Relaxed structures from a DFT study of C substituting for Si at the Σ3 (112)[1-10] symmetric tilt grain boundary in fluorite CoSi2

They can include metastable forms and reference structures, such as a clean host or a free molecule. Learned potentials proposed many of the starting structures, and made any amorphous part.

A periodic cell (CCo66Si131), relaxed in r2SCAN with the first 27 atoms held:
198
Lattice="11.276 0 0 0 9.2068 0 0 0 24.1439" pbc="T T T"
Si 0.94 2.665 0.966
Si 4.698 2.665 0.966
Si 8.457 2.665 0.966
Co 0.94 4.941 1.145
Co 4.698 4.941 1.145
Co 8.457 4.941 1.145
Si 0.94 7.253 1.174
Si 4.698 7.253 1.174
Si 8.457 7.253 1.174
Si 0.94 2.049 22.768
Si 4.698 2.049 22.768
Si 8.457 2.049 22.768
Si 0.94 6.707 22.861
Si 4.698 6.707 22.861
Si 8.457 6.707 22.861
Co 0.94 4.336 22.952
Co 4.698 4.336 22.952
Co 8.457 4.336 22.952
Si 2.819 5.311 23.992
Si 6.578 5.311 23.992
Si 10.336 5.311 23.992
Co 2.819 7.699 24.004
Co 6.578 7.699 24.004
Co 10.336 7.699 24.004
Si 2.819 0.884 24.141
Si 6.578 0.884 24.141
Si 10.336 0.884 24.141
Co 2.819 1.848 2.003
Co 6.577 1.848 2.005
Co 10.337 1.848 2.005
Si 2.818 8.72 2.096
Si 6.577 8.719 2.096
Si 10.335 8.719 2.096
Si 2.819 4.169 2.207
Si 6.578 4.171 2.209
Si 10.336 4.171 2.209
Si 0.939 1.124 3.2
Si 4.697 1.124 3.199
Si 8.456 1.128 3.203
Si 0.937 5.709 3.268
Si 4.7 5.709 3.268
Si 8.457 5.71 3.268
Co 0.937 8.046 3.251
Co 4.697 8.045 3.251
Co 8.456 8.048 3.253
Si 2.819 2.609 4.261
Si 6.578 2.611 4.263
Si 10.335 2.612 4.263
Co 2.818 4.926 4.343
Co 6.58 4.929 4.347
Co 10.333 4.93 4.348
Si 2.817 7.238 4.346
Si 6.576 7.243 4.354
Si 10.334 7.243 4.354
Co 0.941 1.862 5.368
Co 4.697 1.861 5.367
Co 8.457 1.868 5.375
Si 0.938 4.158 5.409
Si 4.698 4.157 5.407
Si 8.456 4.169 5.429
Si 0.937 8.765 5.428
Si 4.7 8.765 5.428
Si 8.457 8.77 5.429
Si 2.818 1.091 6.473
Si 6.573 1.101 6.473
Si 10.339 1.101 6.473
Si 2.817 5.696 6.508
Si 6.586 5.703 6.512
Si 10.326 5.703 6.512
Co 2.818 7.997 6.514
Co 6.579 8.003 6.529
Co 10.333 8.004 6.529
Si 0.943 2.61 7.56
Si 4.69 2.608 7.559
Si 8.454 2.632 7.557
Co 0.926 4.921 7.575
Co 4.71 4.92 7.572
Co 8.456 4.94 7.61
Si 0.941 7.224 7.605
Si 4.694 7.223 7.604
Si 8.455 7.241 7.628
Si 2.818 4.125 8.604
Co 2.817 1.817 8.665
Co 6.567 1.857 8.66
Co 10.342 1.858 8.661
Si 6.574 4.154 8.677
Si 10.337 4.155 8.677
Si 2.816 8.728 8.681
Si 6.559 8.76 8.675
Si 10.349 8.761 8.676
Si 8.454 1.104 9.676
Si 0.916 5.622 9.734
Si 4.715 5.621 9.731
Si 0.941 1.07 9.769
Si 4.691 1.069 9.768
Si 8.453 5.649 9.764
Co 0.948 7.972 9.833
Co 4.682 7.971 9.831
Co 8.453 8.031 9.855
Co 2.816 4.824 10.728
Si 6.558 7.159 10.725
Si 10.349 7.16 10.727
Si 2.816 2.518 10.808
Si 6.557 2.517 10.831
Si 10.35 2.519 10.832
Si 2.815 7.071 10.759
Co 6.587 4.877 10.877
Co 10.317 4.877 10.877
Si 8.454 3.868 11.93
Si 1.072 4.089 11.922
Si 4.558 4.085 11.925
Co 8.453 1.458 11.96
Si 1.092 8.524 11.995
Si 4.542 8.522 11.994
Co 0.94 1.684 12.058
Co 4.689 1.68 12.057
Si 8.453 8.303 12.081
C 2.814 7.371 12.712
Si 6.541 6.529 13.045
Si 10.363 6.528 13.046
Co 2.814 5.536 13.119
Co 6.501 4.202 13.182
Co 10.407 4.201 13.183
Si 6.628 1.905 13.271
Si 10.276 1.904 13.272
Si 2.815 1.989 13.26
Co 1.138 7.379 13.967
Co 4.489 7.379 13.965
Co 8.452 7.304 14.08
Si 8.453 0.43 14.195
Si 0.939 0.514 14.195
Si 4.691 0.514 14.194
Si 8.454 4.987 14.231
Si 0.919 5.085 14.266
Si 4.712 5.085 14.265
Si 2.816 3.639 15.222
Si 6.515 8.042 15.203
Si 10.39 8.041 15.203
Co 6.572 1.117 15.333
Co 10.333 1.116 15.333
Co 2.815 1.27 15.325
Si 6.582 3.469 15.329
Si 10.325 3.469 15.33
Si 2.815 8.192 15.341
Si 0.955 6.61 16.308
Si 4.677 6.611 16.308
Si 8.454 6.566 16.318
Si 8.453 1.935 16.425
Si 0.918 1.975 16.44
Si 4.712 1.975 16.44
Co 0.947 4.288 16.361
Co 4.684 4.288 16.36
Co 8.454 4.25 16.387
Co 6.559 7.329 17.386
Co 10.35 7.329 17.386
Co 2.816 7.357 17.432
Si 6.58 0.424 17.508
Si 10.331 0.424 17.509
Si 2.817 0.468 17.492
Si 2.816 5.041 17.489
Si 6.572 5.021 17.47
Si 10.335 5.021 17.471
Si 0.933 8.11 18.522
Si 4.7 8.11 18.522
Si 8.454 8.086 18.495
Co 0.929 1.205 18.599
Co 4.704 1.205 18.598
Co 8.454 1.192 18.604
Si 0.94 3.513 18.551
Si 4.695 3.513 18.55
Si 8.456 3.495 18.564
Si 2.819 6.56 19.601
Si 6.577 6.56 19.579
Si 10.337 6.56 19.579
Si 2.816 1.964 19.686
Si 6.577 1.963 19.688
Si 10.331 1.963 19.689
Co 2.817 4.254 19.661
Co 6.575 4.255 19.657
Co 10.336 4.254 19.658
Si 0.939 0.432 20.732
Si 4.7 0.432 20.731
Si 8.457 0.425 20.732
Si 0.937 5.035 20.733
Si 4.697 5.036 20.733
Si 8.455 5.032 20.731
Co 0.937 7.327 20.684
Co 4.703 7.328 20.684
Co 8.457 7.322 20.674
Si 2.82 8.101 21.715
Si 6.582 8.097 21.714
Si 10.333 8.096 21.713
Si 2.819 3.575 21.828
Si 6.578 3.575 21.826
Si 10.336 3.574 21.826
Co 2.82 1.174 21.911
Co 6.579 1.172 21.914
Co 10.336 1.171 21.914

A periodic cell (CCo66Si131), relaxed in r2SCAN with the first 27 atoms held:
198
Lattice="11.276 0 0 0 9.2068 0 0 0 24.1439" pbc="T T T"
Si 0.94 2.665 0.966
Si 4.698 2.665 0.966
Si 8.457 2.665 0.966
Co 0.94 4.941 1.145
Co 4.698 4.941 1.145
Co 8.457 4.941 1.145
Si 0.94 7.253 1.174
Si 4.698 7.253 1.174
Si 8.457 7.253 1.174
Si 0.94 2.049 22.768
Si 4.698 2.049 22.768
Si 8.457 2.049 22.768
Si 0.94 6.707 22.861
Si 4.698 6.707 22.861
Si 8.457 6.707 22.861
Co 0.94 4.336 22.952
Co 4.698 4.336 22.952
Co 8.457 4.336 22.952
Si 2.819 5.311 23.992
Si 6.578 5.311 23.992
Si 10.336 5.311 23.992
Co 2.819 7.699 24.004
Co 6.578 7.699 24.004
Co 10.336 7.699 24.004
Si 2.819 0.884 24.141
Si 6.578 0.884 24.141
Si 10.336 0.884 24.141
Co 2.819 1.852 2.006
Co 6.579 1.853 2.009
Co 10.334 1.853 2.009
Si 2.819 8.725 2.094
Si 6.578 8.725 2.093
Si 10.335 8.725 2.093
Si 2.819 4.176 2.212
Si 6.578 4.177 2.212
Si 10.336 4.177 2.212
Si 0.937 1.138 3.207
Si 4.698 1.137 3.207
Si 8.456 1.139 3.22
Co 0.937 8.057 3.248
Co 4.699 8.056 3.248
Co 8.456 8.059 3.249
Si 0.939 5.718 3.268
Si 4.699 5.718 3.268
Si 8.457 5.72 3.268
Si 2.819 2.629 4.264
Si 6.583 2.629 4.269
Si 10.331 2.629 4.269
Co 2.818 4.946 4.347
Co 6.579 4.945 4.348
Co 10.334 4.945 4.348
Si 2.817 7.258 4.344
Si 6.577 7.257 4.347
Si 10.334 7.257 4.347
Co 0.934 1.893 5.374
Co 4.704 1.892 5.374
Co 8.457 1.89 5.401
Si 0.937 4.189 5.426
Si 4.699 4.189 5.425
Si 8.456 4.186 5.428
Si 0.935 8.798 5.419
Si 4.702 8.797 5.418
Si 8.456 8.795 5.421
Si 2.818 1.132 6.471
Si 6.572 1.132 6.505
Si 10.34 1.133 6.505
Si 2.818 5.734 6.502
Si 6.577 5.729 6.509
Si 10.334 5.729 6.509
Co 2.818 8.035 6.508
Co 6.58 8.033 6.512
Co 10.333 8.033 6.512
Si 0.929 2.65 7.565
Si 4.703 2.649 7.564
Si 8.454 2.638 7.602
Co 0.939 4.966 7.597
Co 4.697 4.965 7.596
Co 8.456 4.954 7.594
Si 0.939 7.272 7.592
Si 4.697 7.272 7.593
Si 8.455 7.26 7.597
Co 2.817 1.913 8.645
Si 2.816 8.813 8.647
Co 6.556 1.878 8.723
Co 10.352 1.879 8.724
Si 2.817 4.221 8.661
Si 6.579 4.191 8.662
Si 10.332 4.191 8.662
Si 6.574 8.792 8.66
Si 10.333 8.793 8.661
Si 0.936 5.699 9.738
Si 4.696 5.699 9.737
Si 8.453 5.683 9.744
Si 0.972 1.124 9.821
Si 4.66 1.124 9.823
Si 8.455 1.099 9.759
Co 0.927 8.049 9.797
Co 4.703 8.049 9.798
Co 8.453 8.024 9.808
Si 2.815 2.668 10.722
Si 2.815 7.214 10.678
Si 6.556 7.219 10.721
Si 10.35 7.22 10.72
Si 6.597 2.568 10.847
Si 10.316 2.565 10.851
Co 6.552 4.912 10.856
Co 10.353 4.913 10.856
Co 2.817 4.967 10.901
Si 8.454 4.08 11.826
Si 0.916 4.002 11.857
Si 4.715 3.992 11.862
Co 8.45 1.705 12.04
Si 8.453 8.444 12.023
Si 1.167 8.496 12.014
Si 4.462 8.497 12.015
Co 1.392 1.669 12.227
Co 4.223 1.663 12.235
Si 2.815 6.305 12.972
Si 6.57 6.535 13.033
Si 10.335 6.538 13.033
Co 2.812 3.722 13.087
Si 6.399 1.932 13.238
Si 10.496 1.932 13.241
Co 6.59 4.237 13.192
Co 10.319 4.239 13.192
C 2.806 1.887 13.625
Co 0.988 7.297 14.007
Co 4.641 7.294 14.007
Co 8.453 7.386 14.039
Si 0.99 0.419 14.224
Si 4.64 0.414 14.227
Si 8.453 0.502 14.163
Si 0.963 4.968 14.233
Si 4.667 4.966 14.232
Si 8.454 5.058 14.261
Si 6.546 8.049 15.214
Si 10.361 8.049 15.214
Co 2.814 1.132 15.345
Co 6.548 1.127 15.3
Co 10.357 1.127 15.301
Si 2.815 3.417 15.338
Si 6.578 3.471 15.318
Si 10.33 3.472 15.319
Si 2.815 8.043 15.257
Si 0.945 6.557 16.291
Si 4.688 6.556 16.291
Si 8.455 6.577 16.295
Si 0.932 1.931 16.441
Si 4.698 1.93 16.44
Si 8.453 1.933 16.395
Co 0.951 4.243 16.371
Co 4.68 4.242 16.37
Co 8.454 4.251 16.39
Co 2.817 7.298 17.412
Co 6.568 7.307 17.39
Co 10.341 7.308 17.389
Si 2.817 0.396 17.515
Si 6.574 0.405 17.481
Si 10.337 0.405 17.482
Si 2.816 5 17.484
Si 6.564 5.003 17.471
Si 10.342 5.004 17.471
Si 0.935 8.075 18.505
Si 4.698 8.075 18.505
Si 8.454 8.074 18.492
Co 0.933 1.177 18.598
Co 4.701 1.176 18.596
Co 8.455 1.177 18.573
Si 0.939 3.485 18.559
Si 4.696 3.484 18.559
Si 8.456 3.481 18.56
Si 2.819 6.54 19.595
Si 6.577 6.544 19.581
Si 10.337 6.545 19.581
Si 2.817 1.944 19.682
Si 6.58 1.945 19.674
Si 10.33 1.945 19.675
Co 2.818 4.235 19.666
Co 6.576 4.237 19.658
Co 10.335 4.238 19.659
Si 0.939 0.419 20.732
Si 4.7 0.419 20.731
Si 8.458 0.421 20.719
Si 0.938 5.023 20.731
Si 4.698 5.023 20.731
Si 8.456 5.024 20.727
Co 0.939 7.316 20.68
Co 4.701 7.316 20.68
Co 8.457 7.316 20.671
Si 2.82 8.091 21.712
Si 6.582 8.091 21.71
Si 10.335 8.091 21.71
Si 2.819 3.567 21.83
Si 6.578 3.568 21.826
Si 10.336 3.568 21.826
Co 2.82 1.166 21.913
Co 6.58 1.168 21.91
Co 10.335 1.168 21.91

A periodic cell (CCo66Si131), relaxed in r2SCAN with the first 27 atoms held:
198
Lattice="11.276 0 0 0 9.2068 0 0 0 24.1439" pbc="T T T"
Si 0.94 2.665 0.966
Si 4.698 2.665 0.966
Si 8.457 2.665 0.966
Co 0.94 4.941 1.145
Co 4.698 4.941 1.145
Co 8.457 4.941 1.145
Si 0.94 7.253 1.174
Si 4.698 7.253 1.174
Si 8.457 7.253 1.174
Si 0.94 2.049 22.768
Si 4.698 2.049 22.768
Si 8.457 2.049 22.768
Si 0.94 6.707 22.861
Si 4.698 6.707 22.861
Si 8.457 6.707 22.861
Co 0.94 4.336 22.952
Co 4.698 4.336 22.952
Co 8.457 4.336 22.952
Si 2.819 5.311 23.992
Si 6.578 5.311 23.992
Si 10.336 5.311 23.992
Co 2.819 7.699 24.004
Co 6.578 7.699 24.004
Co 10.336 7.699 24.004
Si 2.819 0.884 24.141
Si 6.578 0.884 24.141
Si 10.336 0.884 24.141
Co 2.819 1.849 2.003
Co 6.577 1.848 2.002
Co 10.336 1.849 2.003
Si 2.818 8.72 2.095
Si 6.577 8.719 2.095
Si 10.336 8.721 2.095
Si 2.819 4.173 2.21
Si 6.578 4.171 2.21
Si 10.336 4.173 2.21
Si 0.939 1.129 3.199
Si 4.696 1.123 3.195
Si 8.457 1.124 3.195
Co 4.696 8.044 3.247
Co 8.457 8.045 3.247
Co 0.938 8.05 3.25
Si 0.94 5.711 3.271
Si 4.698 5.707 3.27
Si 8.456 5.707 3.27
Si 2.819 2.614 4.261
Si 6.576 2.61 4.257
Si 10.335 2.615 4.261
Si 2.817 7.242 4.348
Si 6.576 7.237 4.343
Si 10.335 7.243 4.348
Co 2.818 4.93 4.35
Co 6.577 4.926 4.352
Co 10.336 4.931 4.351
Co 0.939 1.871 5.368
Co 4.698 1.862 5.359
Co 8.456 1.863 5.358
Si 0.939 4.17 5.429
Si 4.696 4.162 5.424
Si 8.458 4.163 5.424
Si 0.939 8.771 5.426
Si 4.696 8.765 5.42
Si 8.458 8.766 5.42
Si 2.817 1.101 6.465
Si 6.577 1.092 6.455
Si 10.336 1.102 6.464
Si 2.819 5.7 6.514
Si 6.576 5.69 6.52
Si 10.334 5.701 6.514
Co 2.816 8 6.522
Co 6.577 7.993 6.507
Co 10.337 8.002 6.522
Si 4.7 2.617 7.541
Si 8.448 2.617 7.541
Si 0.936 2.623 7.567
Co 0.938 4.948 7.606
Co 4.692 4.92 7.606
Co 8.46 4.921 7.606
Si 4.697 7.22 7.595
Si 8.456 7.22 7.595
Si 0.938 7.259 7.624
Co 6.575 1.84 8.64
Co 2.832 1.854 8.647
Co 10.317 1.853 8.647
Si 6.576 4.144 8.674
Si 2.814 4.158 8.671
Si 10.338 4.158 8.671
Si 6.574 8.738 8.65
Si 2.816 8.772 8.662
Si 10.333 8.771 8.663
Si 4.707 1.049 9.692
Si 8.442 1.049 9.693
Si 0.937 5.683 9.735
Si 0.937 1.206 9.822
Si 4.682 5.605 9.77
Si 8.467 5.603 9.771
Co 4.692 7.97 9.806
Co 8.456 7.969 9.808
Co 0.936 8.091 9.871
Si 6.574 7.136 10.692
Si 2.819 7.165 10.7
Si 10.33 7.163 10.701
Si 2.916 2.512 10.781
Si 6.574 2.488 10.808
Si 10.231 2.508 10.781
Co 2.732 4.884 10.884
Co 6.574 4.855 10.872
Co 10.418 4.88 10.883
C 0.938 4.396 11.716
Co 0.935 2.579 11.945
Si 4.673 3.927 11.932
Si 8.475 3.928 11.932
Co 4.692 1.535 11.978
Co 8.455 1.536 11.979
Si 4.694 8.382 12.033
Si 8.454 8.382 12.033
Si 0.936 8.248 12.069
Si 6.573 6.593 13.042
Co 2.532 4.253 13.114
Co 10.617 4.255 13.116
Si 2.813 6.554 13.054
Si 10.334 6.555 13.055
Si 2.801 1.977 13.223
Si 10.345 1.978 13.224
Co 6.574 4.319 13.234
Si 6.573 1.986 13.261
Co 0.936 7.388 14.094
Co 4.679 7.368 14.055
Co 8.467 7.368 14.055
Si 0.936 0.504 14.166
Si 4.703 0.499 14.164
Si 8.445 0.499 14.165
Si 4.602 5.032 14.219
Si 8.548 5.031 14.219
Si 0.937 5.122 14.391
Si 6.574 8.086 15.244
Co 2.803 1.18 15.292
Co 6.574 1.169 15.328
Co 10.345 1.18 15.292
Si 2.793 3.514 15.304
Si 6.575 3.511 15.333
Si 10.357 3.514 15.305
Si 2.825 8.099 15.278
Si 10.323 8.099 15.277
Si 4.696 6.594 16.308
Si 8.454 6.594 16.308
Si 0.936 1.983 16.431
Si 4.686 1.97 16.407
Si 8.462 1.97 16.407
Co 0.938 4.296 16.45
Co 4.671 4.282 16.369
Co 8.478 4.282 16.37
Si 0.938 6.621 16.372
Co 2.829 7.343 17.435
Co 6.575 7.334 17.411
Co 10.322 7.343 17.434
Si 2.818 0.443 17.474
Si 6.576 0.434 17.487
Si 10.334 0.442 17.474
Si 2.824 5.04 17.503
Si 6.575 5.027 17.462
Si 10.326 5.04 17.503
Si 0.937 8.107 18.527
Si 4.705 8.109 18.516
Si 8.446 8.108 18.516
Co 0.937 1.196 18.587
Co 4.694 1.207 18.581
Co 8.457 1.207 18.581
Si 0.939 3.498 18.594
Si 4.696 3.511 18.552
Si 8.457 3.511 18.552
Si 2.822 6.561 19.606
Si 6.577 6.558 19.59
Si 10.333 6.561 19.605
Si 2.818 1.962 19.678
Si 6.576 1.963 19.672
Si 10.332 1.962 19.679
Co 2.824 4.254 19.676
Co 6.577 4.253 19.654
Co 10.329 4.253 19.676
Si 0.94 0.432 20.727
Si 4.698 0.435 20.72
Si 8.457 0.435 20.721
Si 0.939 5.036 20.738
Si 4.704 5.038 20.735
Si 8.45 5.037 20.735
Co 0.941 7.328 20.689
Co 4.704 7.332 20.686
Co 8.453 7.331 20.686
Si 2.823 8.103 21.716
Si 6.579 8.104 21.718
Si 10.335 8.102 21.716
Si 2.821 3.573 21.834
Si 6.577 3.575 21.823
Si 10.335 3.572 21.834
Co 2.819 1.175 21.909
Co 6.578 1.178 21.906
Co 10.337 1.174 21.909

A periodic cell (CCo66Si131), relaxed in r2SCAN with the first 27 atoms held:
198
Lattice="11.276 0 0 0 9.2068 0 0 0 24.1439" pbc="T T T"
Si 0.94 2.665 0.966
Si 4.698 2.665 0.966
Si 8.457 2.665 0.966
Co 0.94 4.941 1.145
Co 4.698 4.941 1.145
Co 8.457 4.941 1.145
Si 0.94 7.253 1.174
Si 4.698 7.253 1.174
Si 8.457 7.253 1.174
Si 0.94 2.049 22.768
Si 4.698 2.049 22.768
Si 8.457 2.049 22.768
Si 0.94 6.707 22.861
Si 4.698 6.707 22.861
Si 8.457 6.707 22.861
Co 0.94 4.336 22.952
Co 4.698 4.336 22.952
Co 8.457 4.336 22.952
Si 2.819 5.311 23.992
Si 6.578 5.311 23.992
Si 10.336 5.311 23.992
Co 2.819 7.699 24.004
Co 6.578 7.699 24.004
Co 10.336 7.699 24.004
Si 2.819 0.884 24.141
Si 6.578 0.884 24.141
Si 10.336 0.884 24.141
Co 2.819 1.844 2.002
Co 6.579 1.846 2.002
Co 10.336 1.845 2.002
Si 2.819 8.715 2.097
Si 6.581 8.715 2.097
Si 10.332 8.715 2.096
Si 2.819 4.163 2.202
Si 6.578 4.167 2.208
Si 10.336 4.167 2.208
Si 0.937 1.116 3.191
Si 4.699 1.116 3.191
Si 8.457 1.118 3.197
Co 0.933 8.038 3.247
Co 4.703 8.038 3.247
Si 0.935 5.7 3.269
Si 4.703 5.7 3.27
Si 8.457 5.702 3.271
Co 8.456 8.04 3.26
Si 2.819 2.595 4.258
Si 6.58 2.599 4.259
Si 10.334 2.599 4.26
Co 2.819 4.91 4.34
Co 6.583 4.916 4.349
Co 10.332 4.916 4.349
Si 2.818 7.218 4.322
Si 6.577 7.229 4.361
Si 10.335 7.229 4.361
Co 0.936 1.841 5.361
Co 4.704 1.841 5.361
Co 8.457 1.843 5.369
Si 0.938 4.138 5.405
Si 4.701 4.138 5.405
Si 8.457 4.143 5.426
Si 0.933 8.747 5.421
Si 4.707 8.747 5.42
Si 8.457 8.738 5.449
Si 2.819 1.079 6.455
Si 6.579 1.069 6.463
Si 10.336 1.069 6.463
Si 2.819 5.671 6.507
Si 6.586 5.672 6.516
Si 10.329 5.672 6.516
Co 2.82 7.978 6.476
Co 6.565 7.971 6.549
Co 10.349 7.971 6.548
Si 0.938 2.593 7.55
Si 4.698 2.592 7.549
Si 8.455 2.582 7.565
Co 0.931 4.892 7.576
Co 4.708 4.892 7.575
Co 8.457 4.897 7.608
Si 0.964 7.191 7.609
Si 4.673 7.191 7.609
Si 8.457 7.205 7.623
Co 2.818 1.849 8.639
Si 2.818 8.761 8.594
Co 6.55 1.788 8.656
Co 10.361 1.79 8.656
Si 2.82 4.145 8.665
Si 6.577 4.108 8.674
Si 10.337 4.109 8.674
Si 6.508 8.696 8.705
Si 10.402 8.697 8.705
Si 0.969 1.021 9.742
Si 4.667 1.019 9.742
Si 8.456 1.056 9.667
Si 0.919 5.561 9.737
Si 4.718 5.56 9.736
Si 8.456 5.619 9.76
Co 8.454 7.986 9.848
Co 1.11 7.885 9.853
Co 4.523 7.883 9.854
Si 6.504 7.147 10.713
Si 10.406 7.148 10.713
Si 2.817 2.548 10.789
Si 6.573 2.481 10.798
Si 10.338 2.482 10.799
Co 2.818 4.895 10.845
Co 6.605 4.843 10.871
Co 10.306 4.844 10.871
C 2.817 7.672 11.354
Co 8.457 1.494 11.945
Si 0.94 3.985 11.908
Si 4.698 3.983 11.909
Co 0.943 1.637 11.98
Co 4.692 1.635 11.979
Si 8.457 3.868 11.959
Si 1.202 8.48 12.022
Si 4.432 8.479 12.022
Si 8.455 8.326 12.064
Si 2.817 6.621 12.978
Si 6.558 6.594 13.055
Si 10.352 6.594 13.054
Co 6.575 4.319 13.227
Co 10.341 4.319 13.226
Co 2.82 4.368 13.199
Si 2.817 2.042 13.265
Si 6.603 2.006 13.257
Si 10.307 2.006 13.258
Co 0.945 7.442 14.059
Co 4.69 7.442 14.059
Co 8.455 7.388 14.08
Si 8.455 0.511 14.168
Si 0.936 0.556 14.164
Si 4.698 0.556 14.163
Si 0.944 5.115 14.267
Si 4.696 5.114 14.268
Si 8.458 5.073 14.278
Co 2.817 1.222 15.329
Co 6.583 1.201 15.328
Co 10.328 1.202 15.328
Si 6.574 3.539 15.344
Si 10.337 3.539 15.343
Si 2.818 3.563 15.33
Si 2.818 8.139 15.253
Si 6.577 8.126 15.26
Si 10.336 8.127 15.259
Si 0.94 6.641 16.31
Si 4.695 6.64 16.311
Si 8.456 6.619 16.326
Si 0.935 2.008 16.42
Si 4.701 2.008 16.421
Si 8.456 1.997 16.429
Co 0.939 4.324 16.412
Co 4.697 4.322 16.413
Co 8.456 4.304 16.421
Co 2.818 7.37 17.418
Co 6.577 7.362 17.423
Co 10.335 7.363 17.423
Si 2.817 0.466 17.487
Si 6.576 0.458 17.491
Si 10.336 0.459 17.491
Si 2.819 5.068 17.491
Si 6.577 5.061 17.495
Si 10.335 5.062 17.495
Si 0.94 8.128 18.516
Si 4.697 8.127 18.516
Si 8.457 8.122 18.518
Co 0.938 1.225 18.591
Co 4.697 1.224 18.59
Co 8.455 1.217 18.595
Si 0.938 3.526 18.572
Si 4.697 3.526 18.572
Si 8.455 3.519 18.579
Si 2.819 6.582 19.595
Si 6.577 6.577 19.598
Si 10.336 6.577 19.598
Si 2.818 1.981 19.681
Si 6.577 1.978 19.684
Si 10.335 1.979 19.684
Co 2.818 4.274 19.669
Co 6.576 4.27 19.673
Co 10.336 4.27 19.673
Si 0.941 0.444 20.723
Si 4.698 0.443 20.723
Si 8.457 0.44 20.727
Si 0.939 5.05 20.74
Si 4.697 5.049 20.741
Si 8.456 5.048 20.741
Co 0.941 7.342 20.686
Co 4.699 7.342 20.686
Co 8.458 7.339 20.687
Si 2.821 8.111 21.719
Si 6.579 8.109 21.719
Si 10.338 8.109 21.719
Si 2.819 3.581 21.83
Si 6.577 3.579 21.832
Si 10.337 3.579 21.832
Co 2.819 1.183 21.906
Co 6.577 1.181 21.908
Co 10.337 1.181 21.908
